Relaxed structures from a DFT study of one Ir atom on free-standing monolayer h-BN with a single N vacancy

They can include metastable forms and reference structures, such as a clean host or a free molecule. Learned potentials proposed many of the starting structures, and made any amorphous part.

A slab (B36IrN35, net moment 2 μB), relaxed in r2SCAN+rVV10:
72
Lattice="14.9964 0 0 -7.4982 12.9873 0 0 0 14" pbc="T T F"
N 6.231 2.155 6.042
N 8.73 2.155 6.047
B 7.48 2.876 6.027
N 4.981 4.319 6.04
N 7.48 4.319 6.02
N 9.979 4.319 6.043
B 3.732 5.042 6.047
B 6.231 5.041 6.027
B 8.73 5.041 6.027
B 11.229 5.042 6.049
N -1.267 6.482 6.025
N 1.231 6.482 6.026
N 3.731 6.484 6.024
N 6.23 6.484 6.047
N 8.73 6.483 6.046
N 11.23 6.484 6.021
B -2.517 7.205 6.019
B -0.018 7.205 6.014
B 2.481 7.205 6.023
N -2.519 8.65 6.029
N -0.018 8.648 5.999
N 2.482 8.65 6.037
B -1.268 9.37 6.017
B 1.232 9.37 6.022
N -1.269 10.813 6.031
N 1.233 10.813 6.038
B -0.018 11.534 6.027
N -0.018 12.977 6.027
B 6.232 0.712 6.05
B 8.729 0.712 6.057
B 4.982 2.877 6.081
B 9.979 2.877 6.088
N 2.483 4.323 6.104
N 12.477 4.323 6.108
B -1.267 5.039 6.1
B 1.231 5.039 6.098
B 4.98 7.204 6.056
B 7.48 7.205 6.091
B 9.98 7.204 6.052
N 4.978 8.645 6.123
N 9.982 8.645 6.114
B -3.768 9.371 6.105
B 3.732 9.371 6.117
B -2.519 11.534 6.104
B 2.483 11.534 6.117
N -2.513 12.977 6.109
N 2.477 12.977 6.122
B 3.744 0.712 6.241
N 3.736 2.157 6.19
N 11.224 2.157 6.202
B 2.488 2.887 6.238
B 12.472 2.887 6.247
N -0.018 4.315 6.174
N 7.48 8.642 6.207
N -3.771 10.815 6.181
N 3.734 10.815 6.197
B 11.216 0.712 6.256
B 6.224 9.358 6.26
B 8.736 9.358 6.253
B -0.018 2.883 6.392
B -5.011 11.531 6.397
B 4.975 11.531 6.413
N 1.25 2.182 6.467
N 13.711 2.182 6.475
N 6.216 10.783 6.491
N 8.744 10.783 6.481
N -4.985 12.98 6.471
N 4.948 12.98 6.488
B 1.349 0.78 6.838
B 13.613 0.781 6.848
B 7.481 11.4 6.851
Ir 7.485 12.982 8.001

A slab (B36IrN35, net moment 2 μB), relaxed in r2SCAN+rVV10:
72
Lattice="14.9964 0 0 -7.4982 12.9873 0 0 0 14" pbc="T T F"
Ir 7.482 12.977 6.007
B 1.349 0.779 7.163
B 13.612 0.779 7.161
B 7.481 11.4 7.162
N 1.25 2.182 7.529
N 13.71 2.182 7.528
N 6.217 10.784 7.528
N 8.744 10.784 7.53
N -4.984 12.98 7.53
N 4.948 12.98 7.527
B -0.018 2.883 7.605
B -5.011 11.531 7.607
B 4.975 11.531 7.604
B 3.744 0.712 7.758
B 11.216 0.712 7.755
N 3.736 2.158 7.808
N 11.224 2.158 7.805
B 2.489 2.887 7.758
B 12.472 2.887 7.755
N -0.018 4.316 7.818
N 7.48 8.643 7.808
B 6.225 9.358 7.757
B 8.736 9.358 7.758
N -3.77 10.815 7.82
N 3.734 10.815 7.817
B 4.982 2.877 7.921
B 9.979 2.877 7.919
N 2.483 4.323 7.891
N 12.477 4.323 7.889
B -1.267 5.04 7.893
B 1.231 5.04 7.894
B 7.48 7.205 7.921
N 4.978 8.645 7.89
N 9.982 8.645 7.892
B -3.768 9.371 7.895
B 3.732 9.371 7.893
B -2.519 11.534 7.895
B 2.483 11.534 7.892
N -2.513 12.977 7.892
N 2.477 12.977 7.889
B 6.232 0.712 7.953
B 8.729 0.712 7.951
N 6.231 2.155 7.963
N 8.73 2.155 7.962
B 7.48 2.876 7.98
N 4.981 4.32 7.963
N 7.48 4.319 7.988
N 9.979 4.319 7.962
B 3.732 5.042 7.953
B 6.231 5.041 7.981
B 8.73 5.041 7.98
B 11.229 5.042 7.952
N -1.267 6.482 7.965
N 1.231 6.482 7.965
N 3.731 6.484 7.977
N 6.23 6.484 7.963
N 8.73 6.484 7.963
N 11.23 6.484 7.978
B -2.517 7.205 7.975
B -0.018 7.205 7.976
B 2.481 7.205 7.975
B 4.98 7.204 7.952
B 9.98 7.204 7.953
N -2.518 8.65 7.966
N -0.018 8.648 7.993
N 2.482 8.65 7.965
B -1.268 9.37 7.977
B 1.232 9.37 7.976
N -1.269 10.813 7.966
N 1.233 10.813 7.965
B -0.018 11.534 7.975
N -0.018 12.977 7.977
